Relaxed surfaces of Ti2TcAl (Fm-3m)

Miller indices refer to the conventional cell with roughly a = 6.2 Å. A slab's termination, or an adsorbate's site, needn't be the most stable one. Unless it was free, the lattice is the bulk crystal's, which may come from another functional.

A (110) slab (7 Al, 7 Tc and 14 Ti atoms), relaxed in r2SCAN:
28
Lattice="4.4268 0 0 0 6.2604 0 0 0 27.9803" pbc="T T F"
Ti 2.213 1.443 7.304
Al 0 3.13 7.299
Ti 2.213 4.817 7.304
Tc 0 0 7.564
Ti 0 1.578 9.549
Tc 2.213 3.13 9.525
Ti 0 4.682 9.549
Al 2.213 0 9.574
Tc 0 0 11.798
Ti 2.213 1.57 11.775
Al 0 3.13 11.784
Ti 2.213 4.691 11.775
Al 2.213 0 13.99
Ti 0 1.563 13.99
Tc 2.213 3.13 13.99
Ti 0 4.697 13.99
Tc 0 0 16.182
Ti 2.213 1.57 16.205
Al 0 3.13 16.196
Ti 2.213 4.691 16.205
Al 2.213 0 18.407
Ti 0 1.578 18.431
Ti 0 4.682 18.431
Tc 2.213 3.13 18.455
Tc 0 0 20.417
Ti 2.213 1.443 20.676
Al 0 3.13 20.682
Ti 2.213 4.817 20.676

A (310) slab (11 Al, 11 Tc and 22 Ti atoms), relaxed in r2SCAN:
44
Lattice="6.2604 0 0 0 9.8986 0 0 0 24.5986" pbc="T T F"
Al 0 7.075 7.342
Ti 1.545 1.943 7.504
Ti 4.715 1.943 7.504
Tc 3.13 6.902 7.681
Al 3.13 9.831 8.176
Ti 1.585 5.023 8.262
Ti 4.675 5.023 8.262
Tc 0 0.181 8.421
Tc 3.13 2.958 9.297
Ti 1.564 7.918 9.32
Ti 4.697 7.918 9.32
Al 0 3.033 9.37
Ti 1.569 0.984 10.305
Ti 4.691 0.984 10.305
Tc 0 5.917 10.307
Al 3.13 5.943 10.277
Ti 1.579 3.965 11.308
Ti 4.682 3.965 11.308
Al 0 8.906 11.331
Tc 3.13 8.923 11.348
Tc 0 1.98 12.299
Al 3.13 1.98 12.299
Ti 1.582 6.929 12.299
Ti 4.679 6.929 12.299
Tc 3.13 4.935 13.251
Al 0 4.952 13.268
Ti 1.579 9.893 13.29
Ti 4.682 9.893 13.29
Ti 1.569 2.976 14.294
Ti 4.691 2.976 14.294
Tc 0 7.941 14.292
Al 3.13 7.915 14.321
Al 0 0.926 15.229
Tc 3.13 1.002 15.301
Ti 1.564 5.94 15.279
Ti 4.697 5.94 15.279
Tc 0 3.779 16.178
Ti 1.585 8.835 16.337
Ti 4.675 8.835 16.337
Al 3.13 4.027 16.422
Tc 3.13 6.956 16.917
Ti 1.545 2.016 17.095
Ti 4.715 2.016 17.095
Al 0 6.783 17.256

A (111) slab (8 Al, 8 Tc and 16 Ti atoms), relaxed in r2SCAN:
32
Lattice="4.4268 0 0 0 7.6674 0 0 0 29.1578" pbc="T T F"
Al 0 2.562 7.495
Ti 2.213 1.105 8.217
Ti 0 5.239 8.278
Tc 2.213 3.787 9.205
Tc 0 0.037 9.304
Ti 2.213 6.354 9.869
Ti 0 2.58 10.08
Al 2.213 1.226 10.917
Al 0 5.153 10.95
Ti 2.213 3.827 11.844
Ti 0 0.003 11.898
Tc 0 2.557 12.784
Tc 2.213 6.383 12.784
Ti 2.213 1.266 13.651
Ti 0 5.125 13.661
Al 2.213 3.826 14.548
Al 0 0.008 14.61
Ti 0 2.568 15.507
Ti 2.213 6.376 15.497
Tc 2.213 1.277 16.373
Tc 0 5.118 16.374
Ti 0 0.007 17.314
Ti 2.213 3.831 17.26
Al 0 2.608 18.241
Al 2.213 6.348 18.208
Ti 2.213 1.254 19.078
Ti 0 5.147 19.289
Tc 2.213 3.797 19.854
Tc 0 0.047 19.953
Ti 0 2.729 20.941
Ti 2.213 6.262 20.88
Al 2.213 1.272 21.662

A (211) slab (8 Al, 8 Tc and 16 Ti atoms), relaxed in r2SCAN:
32
Lattice="4.4268 0 0 0 10.8433 0 0 0 23.6453" pbc="T T F"
Ti 2.213 1.1 7.351
Al 2.213 9.187 7.369
Ti 2.213 6.515 7.527
Tc 2.213 3.484 7.713
Al 0 5.37 8.499
Ti 0 2.617 8.611
Ti 0 8.176 8.569
Tc 0 0.015 8.675
Al 2.213 1.852 9.931
Ti 2.213 4.53 9.883
Tc 2.213 7.27 9.909
Ti 2.213 10.009 9.919
Ti 0 0.899 11.182
Tc 0 3.615 11.219
Ti 0 6.32 11.172
Al 0 9.023 11.176
Tc 2.213 -0.001 12.426
Ti 2.213 2.716 12.464
Al 2.213 5.434 12.469
Ti 2.213 8.138 12.473
Al 0 1.763 13.714
Ti 0 4.448 13.726
Tc 0 7.188 13.736
Ti 0 9.928 13.762
Ti 2.213 0.997 15.034
Tc 2.213 3.6 14.97
Ti 2.213 6.281 15.076
Al 2.213 9.088 15.146
Tc 0 0.13 15.932
Ti 0 7.943 16.119
Ti 0 2.514 16.295
Al 0 5.271 16.277

A (531) slab (20 Al, 20 Tc and 40 Ti atoms), relaxed in r2SCAN:
80
Lattice="7.6674 0 0 2.5558 15.1203 0 0 0 25.282" pbc="T T F"
Tc 0.139 0.169 7.72
Ti 2.483 0.81 7.658
Ti 3.873 8.448 7.788
Al 5.119 1.755 7.895
Al 6.394 9.389 7.909
Ti 7.739 2.549 8.141
Ti 9.006 10.132 8.217
Tc 2.572 3.379 8.627
Ti 4.97 4.413 8.597
Tc 3.799 10.844 8.597
Ti 6.321 12.003 8.62
Al 8.959 12.775 8.825
Al 7.639 5.167 8.898
Ti 2.582 6.033 9.144
Ti 3.931 13.585 9.117
Tc 5.045 6.946 9.545
Tc 6.384 14.493 9.525
Ti 6.421 0.236 9.725
Ti 7.681 7.776 9.664
Al 1.287 1.041 10.021
Al 2.57 8.628 10.084
Ti 3.828 1.938 10.247
Ti 5.116 9.499 10.28
Tc 6.377 2.846 10.522
Tc 7.668 10.369 10.495
Ti 1.261 3.664 10.788
Ti 2.539 11.249 10.784
Al 3.818 4.532 11.028
Al 5.109 12.092 11.049
Ti 6.374 5.414 11.303
Ti 7.663 12.969 11.283
Tc 1.27 6.284 11.563
Tc 2.561 13.827 11.611
Ti 3.846 7.116 11.875
Ti 5.122 14.68 11.855
Al 5.121 0.423 12.121
Al 6.417 7.988 12.105
Ti 7.665 1.29 12.367
Ti 8.942 8.856 12.401
Tc 2.558 2.163 12.639
Tc 3.831 9.717 12.643
Ti 5.115 3.024 12.881
Ti 6.392 10.59 12.915
Al 7.64 3.892 13.177
Al 8.936 11.457 13.161
Ti 2.544 4.764 13.407
Ti 3.823 12.321 13.427
Tc 5.12 5.597 13.719
Tc 6.385 13.173 13.671
Ti 7.683 6.467 13.979
Ti 8.95 14.031 13.999
Al 3.836 14.908 14.233
Al 2.572 7.348 14.254
Ti 3.85 0.631 14.498
Ti 5.129 8.217 14.494
Tc 6.389 1.511 14.787
Tc 7.68 9.034 14.76
Ti 1.274 2.381 15.002
Ti 2.561 9.942 15.035
Al 3.819 3.253 15.198
Al 5.102 10.84 15.261
Ti 6.376 4.104 15.618
Ti 7.636 11.645 15.557
Tc 1.344 4.934 15.737
Tc 2.561 12.507 15.757
Ti 3.807 5.847 16.138
Ti 5.014 13.416 16.165
Al 6.418 6.713 16.384
Al 7.653 14.226 16.457
Tc 2.591 1.037 16.685
Ti 1.419 7.467 16.685
Tc 3.818 8.501 16.655
Ti 2.624 14.997 16.662
Ti 5.051 1.748 17.065
Ti 6.318 9.331 17.141
Al 7.663 2.491 17.373
Al 8.938 10.125 17.387
Ti 2.517 3.433 17.494
Ti 3.906 11.07 17.624
Tc 6.251 11.711 17.562

A (311) slab (14 Al, 14 Tc and 28 Ti atoms), relaxed in r2SCAN:
56
Lattice="7.6674 0 0 2.5558 8.4766 0 0 0 27.9131" pbc="T T F"
Tc 7.588 0.026 7.769
Ti 5.296 0.73 7.826
Ti 6.3 4.998 7.977
Al 2.577 1.46 8.256
Al 3.796 5.886 8.255
Ti 7.651 2.318 8.776
Ti 8.863 6.559 8.778
Tc 5.164 3.085 9.301
Tc 6.394 7.285 9.269
Ti 2.569 3.839 9.592
Ti 3.82 8.118 9.747
Al 6.413 0.378 10.208
Al 7.667 4.612 10.231
Ti 3.861 1.148 10.611
Ti 5.101 5.39 10.632
Tc 1.29 1.954 11.133
Tc 2.537 6.143 11.125
Ti 6.382 2.689 11.618
Ti 7.661 6.942 11.607
Al 3.8 3.465 12.025
Al 5.121 7.714 12.087
Ti 8.944 4.239 12.543
Ti 0.008 -0.001 12.556
Tc 5.112 0.766 13.011
Tc 6.388 5.008 13.015
Ti 2.566 1.545 13.495
Ti 3.828 5.775 13.464
Al 7.667 2.312 13.957
Al 8.945 6.55 13.957
Ti 5.101 3.078 14.419
Ti 6.395 7.325 14.449
Tc 2.555 3.858 14.902
Tc 3.835 8.092 14.898
Ti 6.391 0.385 15.37
Ti 7.659 4.624 15.357
Al 5.102 5.387 15.826
Al 3.867 1.158 15.888
Ti 1.285 1.935 16.295
Ti 2.562 6.159 16.306
Tc 6.378 2.67 16.78
Tc 7.686 6.957 16.788
Ti 3.806 3.475 17.302
Ti 5.122 7.711 17.281
Al 7.668 0.011 17.682
Al 8.922 4.246 17.705
Ti 6.403 4.982 18.166
Ti 5.098 0.784 18.321
Tc 2.504 1.538 18.612
Tc 3.829 5.816 18.644
Ti 7.684 2.305 19.137
Ti 9.027 6.541 19.135
Al 5.091 3.163 19.657
Al 6.427 7.214 19.658
Ti 3.924 8.102 19.936
Ti 2.371 3.894 20.087
Tc 7.747 4.597 20.144

A (531) slab (10 Al, 10 Tc and 20 Ti atoms), relaxed in r2SCAN with the first 16 atoms held:
40
Lattice="7.6674 0 0 -1.2779 7.5601 0 0 0 25.0175" pbc="T T F"
Tc 3.834 5.832 10.525
Ti 3.834 0.648 10.789
Al 2.556 3.024 11.054
Ti 1.278 5.4 11.318
Tc 1.278 0.216 11.583
Ti 0 2.592 11.847
Al 6.389 4.968 12.112
Ti 5.112 7.344 12.376
Tc 5.112 2.16 12.641
Ti 3.834 4.536 12.906
Al 2.556 6.912 13.17
Ti 2.556 1.728 13.435
Tc 1.278 4.104 13.699
Ti 0 6.48 13.964
Al 0 1.296 14.228
Ti 6.389 3.672 14.493
Tc 7.474 0.102 7.714
Ti 6.445 2.293 7.656
Al 5.1 4.746 7.891
Ti 3.848 7.195 8.15
Tc 3.934 1.979 8.607
Ti 2.51 4.241 8.633
Al 1.251 6.709 8.86
Ti 1.277 1.604 9.13
Tc -0.006 3.881 9.536
Ti 6.372 6.285 9.719
Al 6.417 1.078 10.023
Ti 5.122 3.446 10.248
Tc 5.117 6.04 14.793
Ti 5.112 0.846 15.013
Al 3.82 3.215 15.224
Ti 2.554 5.598 15.613
Tc 2.579 0.497 15.741
Ti 1.252 2.761 16.144
Al -0.031 5.208 16.387
Ti 0.123 0.155 16.679
Tc 6.241 2.378 16.673
Ti 5.082 4.657 17.09
Al 3.956 7.117 17.37
Ti 3.868 1.885 17.502

A (331) slab (16 Al, 16 Tc and 32 Ti atoms), relaxed in r2SCAN:
64
Lattice="8.8535 0 0 2.2134 9.6479 0 0 0 26.1899" pbc="T T F"
Al 4.426 2.863 7.428
Ti 2.079 1.469 7.782
Ti 6.765 1.457 7.779
Tc 0 0 8.34
Tc 4.435 0.126 8.312
Ti 4.452 8.228 8.389
Ti 8.828 8.231 8.371
Al 2.187 6.6 8.709
Al 6.66 6.609 8.73
Ti 8.837 4.918 9.026
Ti 4.433 5.052 9.087
Tc 2.238 3.534 9.588
Tc 6.615 3.532 9.596
Ti 8.852 2.117 9.766
Ti 4.428 2.028 9.907
Al 2.192 0.51 10.265
Al 6.661 0.515 10.268
Ti 2.206 8.619 10.585
Ti 6.649 8.631 10.589
Tc 4.431 7.11 10.902
Tc 8.849 7.085 10.886
Ti 2.206 5.586 11.247
Ti 6.647 5.59 11.259
Al 4.425 4.091 11.646
Al 8.854 4.081 11.626
Ti 2.207 2.538 12.036
Ti 6.645 2.546 12.045
Tc 4.428 0.998 12.424
Tc 8.853 0.995 12.417
Ti 4.421 9.124 12.752
Ti 8.861 9.132 12.761
Al 2.213 7.608 13.092
Al 6.64 7.626 13.098
Ti 4.433 6.109 13.438
Ti 8.846 6.102 13.429
Tc 2.213 4.588 13.766
Tc 6.64 4.591 13.773
Ti 8.849 3.04 14.145
Ti 4.433 3.047 14.154
Al 2.215 1.494 14.544
Al 6.64 1.505 14.564
Ti 4.434 0 14.943
Ti 11.06 9.644 14.93
Tc 4.423 8.124 15.288
Tc 8.858 8.148 15.304
Ti 2.205 6.602 15.6
Ti 6.647 6.614 15.605
Al 4.448 5.075 15.925
Al 8.832 5.071 15.922
Ti 2.212 3.558 16.283
Ti 6.641 3.469 16.424
Tc 4.402 2.052 16.602
Tc 8.879 2.054 16.594
Ti 2.207 0.533 17.102
Ti 6.657 0.668 17.163
Al 2.193 8.625 17.46
Al 6.667 8.634 17.48
Tc 6.64 5.585 17.85
Ti 4.401 7.006 17.801
Ti 8.879 7.002 17.819
Tc 2.205 5.46 17.877
Ti 4.561 4.116 18.408
Ti 8.729 4.129 18.411
Al 2.214 2.723 18.762
